Relaxed structures: amorphous Al73Zr27 oxynitride with 20% N

A learned potential made each cell by melting and quenching, and DFT then relaxed it at 0 K.

A cell of the glass, with its volume free (Al30N12O49Zr11), relaxed in r2SCAN+rVV10:
102
Lattice="10.5095 0 0 0 10.5095 0 0 0 10.5095" pbc="T T T"
O 10.43 6.392 0.276
N 1.368 3.762 0.514
O 2.714 7.083 0.611
O 3.945 0.218 0.673
N 6.379 1.934 0.661
O 9.323 9.001 0.885
O 7.188 7.319 0.974
Al 7.541 9.114 0.967
Al 0.053 10.403 1.029
Zr 2.861 9.029 1.179
O 8.98 3.04 1.325
O 5.575 4.513 1.344
Zr 1.412 5.689 1.31
Al 5.376 0.685 1.539
Al 1.541 2.827 2.086
Zr 7.121 3.273 2.059
N 0.432 1.259 2.249
O 6.718 10.099 2.215
O 1.042 9.13 2.273
O 8.24 5.156 2.588
Al 7.429 6.7 2.641
O 4.046 8.988 2.728
O 3.18 4.991 2.762
O 0.291 3.971 2.861
Al 4.94 5.039 2.899
Al 9.71 2.445 2.968
O 5.245 1.482 3.108
O 5.693 6.637 3.092
O 2.623 2.257 3.296
N 0.767 6.409 3.328
Al 9.767 5.32 3.532
N 7.995 2.167 3.715
N 8.637 7.636 3.661
Al 6.75 0.623 3.832
O 6.117 4.144 3.932
Al 4.698 7.882 3.872
Zr 0.099 8.303 3.851
Al 1.265 1.028 3.993
Al 2.255 5.661 4.102
Al 3.947 1.648 4.352
O 3.337 6.973 4.542
O 0.04 2.237 4.689
O 8.004 10.192 4.733
O 2.748 0.429 4.857
Al 7.592 3.714 4.871
O 0.443 10.121 4.933
O 5.928 8.514 4.963
Al 7.702 8.472 4.994
O 9.185 4.63 5.082
O 5.6 0.607 5.348
O 1.988 4.682 5.519
Zr 8.984 1.22 5.749
O 4.095 2.783 5.709
O 1.335 7.98 5.954
Al 2.058 9.752 5.975
O 3.667 8.895 6.243
Al 3.095 7.238 6.342
Al 5.247 9.623 6.336
N 7.604 2.718 6.394
O 8.424 7.936 6.503
Zr 0.297 3.86 6.593
O 4.229 5.871 6.579
Al 3.458 4.167 6.659
Zr 5.628 1.997 7.028
O 10.424 1.878 7.088
O 7.314 5.364 7.175
O 10.365 5.971 7.234
O 8.646 0.037 7.431
Al 8.685 6.442 7.362
O 6.277 8.777 7.539
Al 5.59 5.554 7.608
Al 0.764 7.478 7.61
O 1.862 10.361 7.617
O 2.044 3.843 7.772
N 5.083 3.828 7.856
N 4.745 0.352 7.999
Al 7.721 3.719 8.063
O 2.439 7.055 8.083
Al 8.053 8.963 8.067
O 9.478 3.84 8.426
Zr 0.001 0.249 8.463
N 10.184 8.625 8.547
O 6.944 2.232 8.775
O 8.228 7.135 9.044
Al 5.458 9.432 8.987
O 5.429 6.549 9.104
Zr 3.013 0.538 9.244
O 1.286 1.875 9.309
Al 2.418 3.571 9.501
Al 3.579 6.805 9.516
O 7.213 4.612 9.729
O 4.003 8.673 9.705
O 3.699 2.38 9.804
O 3.495 4.987 9.837
N 7.073 9.739 9.821
Al 7.53 1.035 9.957
Zr 5.337 3.534 9.986
Al 6.952 6.336 10.008
Al 9.701 7.794 10.09
N 9.417 0.946 10.162
Zr 10.114 2.906 10.155
O 1.425 10.031 10.388

A cell of the glass, with its volume free (Al30N12O49Zr11), relaxed in r2SCAN+rVV10:
102
Lattice="10.4823 0 0 0 10.4823 0 0 0 10.4823" pbc="T T T"
Al 8.197 1.585 0.035
Zr 3.586 3.591 0.147
N 9.658 6.056 0.355
N 1.42 3.903 0.491
O 0.614 0.94 0.601
O 1.691 6.913 0.814
Al 3.004 8.101 0.808
O 10.401 9.095 0.826
N 5.43 10.346 0.755
N 7.278 3.033 0.874
O 3.211 1.656 0.953
Al 8.449 4.644 0.956
Zr 5.684 6.895 1.185
O 8.736 0.996 1.737
Al 10.289 0.109 1.924
Zr 0.018 7.387 1.959
O 4.466 3.716 2.05
Al 6.187 3.816 2.129
N 6.983 5.49 2.067
O 9.519 3.714 2.208
Al 0.834 4.05 2.273
N 3.9 8.345 2.372
O 6.553 8.157 2.645
Zr 5.286 9.83 2.648
Al 2.719 1.529 2.667
Al 8.307 2.425 2.68
O 1.319 0.502 2.959
O 0.791 5.598 3.091
O 2.154 3.169 3.158
O 3.684 5.825 3.297
O 9.814 9.587 3.332
O 6.68 2.726 3.449
O 9.204 6.846 3.373
O 4.233 1.019 3.504
O 1.403 8.187 3.479
Al 3.637 4.147 3.618
Al 2.928 7.322 3.607
Zr 7.291 6.725 3.89
O 8.936 1.983 4.339
Al 1.107 9.772 4.258
O 6.575 0.189 4.386
Al 10.048 5.643 4.434
Al 5.48 1.892 4.539
Zr 8.767 10.446 4.784
O 8.224 5.037 4.868
N 4.56 3.47 5.068
O 0.043 4.133 5.235
N 7.946 8.368 5.259
O 2.417 10.434 5.329
O 5.882 6.3 5.43
Al 8.99 3.292 5.533
O 2.947 7.317 5.453
O 0.015 6.771 5.845
O 4.986 8.986 5.78
O 0.036 10.156 5.754
Al 6.654 9.494 5.853
Al 4.592 7.269 6.11
Al 3.919 10.347 6.173
O 5.106 1.239 6.378
O 2.148 2.494 6.549
Al 6.871 5.114 6.464
Al 1.671 6.613 6.517
Al 8.967 7.49 6.494
O 2.27 4.958 6.573
O 7.776 3.576 6.805
Al 0.876 3.782 6.755
N 7.737 0.107 6.895
Zr 3.904 3.55 6.944
O 10.038 2.405 7
Zr 1.257 0.789 7.092
O 7.94 6.263 7.272
O 5.412 4.937 7.627
O 3.065 10.039 7.689
Al 6.402 1.086 7.753
O 4.288 7.357 7.832
O 9.132 8.229 8.115
O 0.026 4.574 8.222
O 1.636 7.268 8.173
Al 8.868 9.977 8.234
Al 8.902 3.356 8.309
Al 2.968 8.41 8.537
O 0.089 10.329 8.54
O 5.587 10.245 8.649
O 7.313 2.185 8.837
O 1.936 1.672 8.985
Al 4.541 5.942 8.963
N 4.685 2.566 9.135
O 3.029 4.951 9.105
Zr 8.308 6.7 9.288
O 7.877 4.631 9.388
Al 6.371 3.535 9.667
Zr 3.951 0.606 9.806
O 9.565 2.52 9.767
Zr 1.07 5.61 9.762
O 8.09 10.374 9.803
Al 6.521 9.533 10.022
Al 0.791 2.367 10.138
N 2.578 9.371 10.077
Al 0.876 9.995 10.091
N 6.82 7.71 10.154
O 5.348 4.959 10.308
O 4.099 7.136 10.294

A cell of the glass, with its volume free (Al28N12O46Zr11), relaxed in r2SCAN+rVV10:
97
Lattice="10.3407 0 0 0 10.3407 0 0 0 10.3407" pbc="T T T"
Zr 6.935 9.168 0.015
Al 9.049 4.785 0.092
O 1.155 9.314 0.168
O 2.595 5.525 0.339
O 10.131 1.814 0.511
Al 3.903 6.699 0.645
O 2.293 2.594 0.695
N 5.677 5.927 0.829
N 8.067 3.436 0.927
O 7.756 0.435 1.036
O 5.003 2.856 0.969
Zr 9.978 8.143 1.045
O 9.213 6.206 1.058
Al 1.585 4.267 1.2
Zr 1.377 0.649 1.325
O 5.551 8.748 1.414
N 3.349 0.416 1.805
Zr 6.289 4.173 1.938
Al 9.393 2.681 2.041
O 8.011 8.429 1.967
Al 3.694 2.251 2.07
Al 4.091 9.186 2.238
O 10.149 9.891 2.243
N 3.435 7.399 2.342
N 0.147 4.095 2.527
O 0.57 7.133 2.594
O 2.724 4.158 2.723
Zr 6.302 7.158 2.693
Al 9.662 5.771 2.829
Al 8.317 10.098 2.767
O 7.833 5.787 3.162
N 1.349 1.496 3.347
O 8.849 1.541 3.286
N 5.219 5.331 3.445
Al 3.49 5.714 3.361
Al 1.947 7.754 3.492
Al 1.362 3.275 3.717
O 6.895 0.154 3.813
O 4.033 2.089 3.85
O 6.643 3.21 3.752
Al 2.972 0.538 3.956
O 4.299 9.594 3.962
Al 0.27 0.135 4.076
O 1.738 9.367 4.132
Al 7.409 1.794 4.479
O 9.197 9.445 4.457
O 2.364 6.407 4.599
N 6.356 7.668 4.635
O 9.717 6.109 4.656
Al 5.831 4.384 4.844
Al 5.831 9.454 4.751
Al 7.932 6.466 4.972
O 1.325 3.789 5.385
Al 4.369 2.08 5.748
O 8.523 2.631 5.737
O 3.044 0.907 5.771
O 6.08 1.572 5.751
O 0.37 0.61 5.928
O 7.111 5.064 5.874
Zr 0.855 5.567 5.915
O 4.489 3.899 5.979
Al 8.956 9.144 6.163
N 8.07 7.572 6.484
O 5.667 9.385 6.569
Al 9.372 1.44 6.716
Al 6.199 7.669 6.685
Al 1.895 0.154 6.799
O 8.095 0.222 6.844
O 4.659 6.708 6.875
Al 6.267 0.58 7.287
Zr 8.27 4.01 7.321
Al 3.905 4.968 7.31
N 9.815 5.365 7.391
O 10.143 8.764 7.446
O 2.385 8.882 7.455
O 4.681 1.522 7.721
O 2.384 5.987 7.654
Al 3.447 7.567 7.834
N 9.481 2.411 8.26
O 2.91 3.496 8.322
Zr 8.933 7.139 8.255
O 1.393 0.609 8.465
O 6.831 2.922 8.638
O 5.087 4.83 8.629
O 6.607 7.552 8.688
Al 1.041 9.027 8.747
O 6.641 0.361 9.075
Zr 1.076 2.634 9.082
Zr 4.774 2.848 9.146
O 7.893 5.35 9.135
Al 1.481 5.758 9.265
O 0.6 7.272 9.332
Al 6.202 5.972 9.424
O 3.84 7.601 9.503
O 8.781 8.631 9.765
Zr 8.115 1.802 9.862
N 0.452 4.399 9.957

A cell of the glass, with its volume free (Al30N12O49Zr11), relaxed in r2SCAN+rVV10:
102
Lattice="10.5362 0 0 0 10.5362 0 0 0 10.5362" pbc="T T T"
O 0.178 6.117 0.04
Al 8.439 9.89 0.132
O 2.267 3.487 0.172
N 5.264 7.106 0.383
O 2.335 0.535 0.489
N 7.632 0.961 0.504
Al 8.504 2.591 0.543
O 8.353 4.361 0.544
O 4.867 1.919 0.673
Al 5.603 8.856 0.749
O 8.123 6.803 0.752
Al 1.355 7.42 0.805
O 2.658 6.138 0.872
Zr 0.5 1.089 0.998
N 10.08 9.814 1.016
Al 9.4 5.668 1.214
O 7.245 9.092 1.323
Al 3.781 0.688 1.379
N 4.375 4.351 1.588
Al 4.304 6.172 1.604
Al 2.325 4.392 1.697
O 4.478 9.652 1.945
N 9.289 2.025 2.183
O 10.191 7.282 2.231
Al 8.344 7.969 2.158
O 1.958 8.347 2.229
Al 8.01 0.661 2.42
O 1.427 3.042 2.688
Zr 5.228 3.006 2.791
O 1.094 0.474 3.011
N 9.655 4.929 2.969
Al 3.473 8.585 2.98
O 6.385 1.199 3.068
O 3.759 1.441 3.077
O 4.53 7.132 3.108
Zr 0.159 9.252 3.133
Al 10.188 3.183 3.197
O 1.986 5.439 3.212
O 7.588 6.772 3.301
N 8.68 9.582 3.483
Al 0.371 6.15 3.697
O 6.707 4.083 3.838
Al 8.109 5.168 3.909
Al 6.082 7.225 3.997
Zr 1.995 1.761 4.32
O 4.173 4.007 4.308
Zr 5.255 0.192 4.518
O 6.219 8.894 4.458
O 0.491 7.732 4.643
O 3.509 9.309 4.562
Al 2.53 4.778 4.832
O 10.392 2.771 4.897
Al 7.966 9.569 5.229
Al 5.6 4.487 5.269
O 0.67 5.25 5.36
O 6.95 0.613 5.501
N 5.96 6.257 5.545
O 1.402 0.269 5.691
O 3.712 1.189 5.663
O 8.543 5.229 5.659
O 3.086 6.189 5.722
O 2.288 3.285 5.809
Al 9.915 4.07 6.104
Zr 4.427 7.68 6.234
Al 3.035 10.074 6.257
Zr 1.281 7.016 6.473
O 5.782 3.484 6.633
O 7.82 8.164 6.602
O 4.953 9.731 6.553
N 9.07 10.358 6.592
Al 7.488 6.368 6.661
Al 7.846 1.241 6.892
Al 0.19 0.422 6.966
N 2.534 8.464 7.047
O 8.832 2.677 7.128
Zr 2.839 2.144 7.424
O 0.804 1.92 7.753
O 10.163 7.238 7.793
Al 9.281 8.85 7.776
O 10.301 4.487 7.921
O 2.849 0.231 7.997
N 5.107 7.597 8.101
O 6.687 0.912 8.206
Zr 6.196 9.361 8.179
Al 5.621 3.61 8.318
O 7.471 5.806 8.325
O 1.943 5.988 8.29
O 0.304 9.773 8.323
Al 10.019 2.848 8.443
Al 1.975 9.346 8.656
O 4.216 2.534 8.773
Al 0.276 5.9 8.839
O 8.125 9.097 9.118
Zr 3.717 6.648 9.295
N 4.798 4.914 9.352
O 6.727 3.126 9.622
O 5.442 10.033 9.948
Al 6.212 1.337 9.959
O 2.178 8.22 9.961
O 9.944 2.285 10.057
Zr 6.804 5.558 10.129
Al 4.003 3.474 10.406

A cell of the glass, with its volume free (Al30N12O49Zr11), relaxed in r2SCAN+rVV10:
102
Lattice="10.5027 0 0 0 10.5027 0 0 0 10.5027" pbc="T T T"
Al 3.978 0.378 0.103
Zr 6.425 5.59 0.173
Al 3.539 7.633 0.264
O 2.886 4.215 0.456
O 9.942 8.616 0.46
N 4.563 9.116 0.669
N 8.178 4.505 0.95
O 7.255 9.259 0.886
Al 7.345 2.804 1.049
Al 8.88 10.192 1.203
Al 4.331 3.387 1.259
O 0.196 5.668 1.289
N 3.901 1.642 1.469
Zr 1.77 1.298 1.562
O 2.976 6.54 1.552
O 5.67 6.831 1.629
Al 10.43 7.443 1.618
Al 1.847 5.001 1.709
O 0.088 0.28 1.786
O 8.102 1.296 1.758
Al 5.911 8.792 2.044
O 1.224 3.21 2.129
Al 9.161 5.176 2.317
O 8.845 6.927 2.377
O 6.305 2.747 2.639
O 4.489 4.49 2.675
Al 4.328 6.264 2.694
O 0.973 8.121 2.829
Al 4.162 0.703 3.024
O 8.839 9.597 3.033
N 2.538 10.307 2.971
O 5.779 10.45 2.966
Al 7.089 1.192 3.182
O 1.838 5.201 3.532
O 6.499 8.079 3.642
Al 8.232 8.062 3.581
Al 2.578 8.539 3.604
Zr 0.284 9.986 3.735
Al 5.246 3.512 4.02
N 9.456 4.498 3.992
Zr 0.681 3.402 4.105
N 3.901 7.321 4.149
O 0.71 1.395 4.396
O 4.334 1.935 4.35
O 7.68 1.576 4.802
O 9.254 7.576 4.897
O 6.593 4.023 5.114
Al 5.415 8.365 5.083
O 4.222 4.622 5.238
O 1.617 8.753 5.164
Zr 2.563 5.812 5.321
Al 9.642 5.885 5.257
O 4.15 9.729 5.378
Al 8.197 3.358 5.729
O 10.048 10.064 5.741
Al 4.021 1.001 5.842
O 1.568 3.991 5.777
O 6.686 9.482 5.857
Al 7.033 0.796 6.259
Al 0.503 1.03 6.255
Al 5.61 4.981 6.26
N 0.65 6.45 6.334
Al 10.246 8.32 6.301
O 9.937 2.568 6.362
Al 2.67 9.423 6.449
N 8.754 5.001 6.6
N 2.408 0.767 6.706
N 6.049 6.749 6.665
O 5.411 1.27 6.82
O 7.519 2.491 7.217
Zr 0.263 4.35 7.414
O 8.742 7.885 7.391
Al 7.405 8.996 7.38
Al 7.844 6.319 7.456
O 3.424 8.172 7.473
O 2.875 5.595 7.554
O 7.896 0.122 7.708
O 0.813 8.846 7.731
O 5.312 4.22 7.822
Al 4.938 7.405 8.014
O 0.38 0.934 8.141
Zr 1.601 7.029 8.251
Al 2.18 1.566 8.44
O 1.729 3.316 8.451
Zr 8.997 1.698 8.579
Zr 5.901 2.345 8.609
O 6.217 8.536 8.638
O 3.837 2.26 8.846
Zr 3.534 4.261 8.993
O 9.654 3.556 9.058
O 0.18 5.821 9.055
O 7.836 5.923 9.21
O 5.46 0.536 9.641
O 4.485 6.556 9.555
Zr 0.557 9.758 9.628
O 7.493 2.206 9.874
O 9.332 0.29 10.034
Al 9.293 5.019 9.95
O 1.974 8.031 10.005
N 2.163 0.519 10.086
Al 6.089 9.493 10.095
N 5.532 3.826 10.463

A cell of the glass, with its volume free (Al30N12O49Zr11), relaxed in r2SCAN+rVV10:
102
Lattice="10.4556 0 0 0 10.4556 0 0 0 10.4556" pbc="T T T"
Zr 10.35 2.476 0.147
O 9.875 6.522 0.08
Al 2.897 2.58 0.379
O 4.79 0.463 0.64
O 2.656 6.345 0.737
O 2.037 9.447 0.822
N 7.216 9.432 0.833
Al 4.435 6.694 0.999
Zr 1.051 7.553 1.015
Al 9.051 9.656 0.957
Al 6.513 0.776 1.157
O 9.397 4.075 1.182
O 9.313 0.95 1.332
O 1.636 1.867 1.473
Zr 5.876 4.014 1.496
O 4.11 2.872 1.646
O 5.956 6.117 1.826
O 7.109 2.187 2.123
O 9.787 8.474 2.076
Zr 3.56 10.136 2.14
N 4.381 8.167 2.184
Al 6.248 8.663 2.297
Al 8.922 4.318 2.846
O 6.07 10.426 2.837
Al 8.6 1.513 2.997
O 1.755 6.991 3.088
O 4.676 4.687 3.317
O 9.716 5.835 3.291
Al 9.006 7.491 3.292
O 1.726 10.055 3.259
Al 3.661 3.277 3.364
Zr 1.22 1.696 3.471
O 9.789 2.861 3.489
N 7.219 7.71 3.539
N 7.284 4.462 3.602
Al 6.106 5.879 3.591
O 1.951 3.818 3.708
O 9.737 0.313 3.869
N 3.398 1.499 3.87
Zr 3.44 7.69 4.203
Zr 1.026 5.507 4.292
N 4.19 9.527 4.361
Al 0.555 9.523 4.48
Zr 5.547 0.645 4.654
O 7.752 1.635 4.661
O 10.058 7.992 4.658
Al 2.805 0.043 5.125
Al 7.16 3.339 5.058
O 5.268 6.783 5.069
Al 6.593 8.019 5.226
O 5.539 2.609 5.329
O 2.448 6.249 5.545
O 1.965 8.768 5.476
N 1.082 0.706 5.564
Zr 9.434 1.153 5.912
O 7.859 7.063 6.121
N 6.311 9.617 6.093
O 4.247 4.64 6.238
Al 9.342 7.985 6.234
O 0.562 4.774 6.334
O 9.047 9.679 6.44
O 3.854 0.588 6.576
N 8.009 3.915 6.618
Al 2.411 4.72 6.74
Al 4.563 2.994 6.757
Al 4.495 6.232 6.904
O 2.761 2.98 6.989
O 0.07 2.327 7.126
O 4.108 7.994 7.073
Al 4.762 9.606 7.13
Al 7.617 5.632 7.156
Al 9.747 3.886 7.362
O 10.378 7.61 7.528
Zr 2.014 7.732 7.534
Al 7.547 9.93 7.451
O 8.024 1.144 7.609
Zr 1.838 1.333 7.663
O 6.002 5.897 7.791
O 5.631 2.527 8.075
N 2.856 5.861 8.112
O 2.138 9.78 8.112
Al 7.474 2.554 8.547
O 8.672 5.975 8.51
O 7.814 8.571 8.616
O 5.595 10.044 8.669
N 9.211 3.392 9.119
Al 9.426 7.586 9.084
O 0.727 1 9.43
Al 5.096 1.267 9.38
O 3.371 1.714 9.358
Al 5.852 5.69 9.529
O 1.524 7.847 9.479
Al 6.442 8.811 9.75
Al 1.255 9.716 9.682
Al 2.827 5.183 9.821
O 5.458 7.386 10.017
O 9.985 9.135 10.006
O 6.726 1.741 10.063
Al 8.9 4.994 10.106
O 1.728 3.775 10.164
O 7.144 4.813 10.34
N 4.538 4.836 10.413
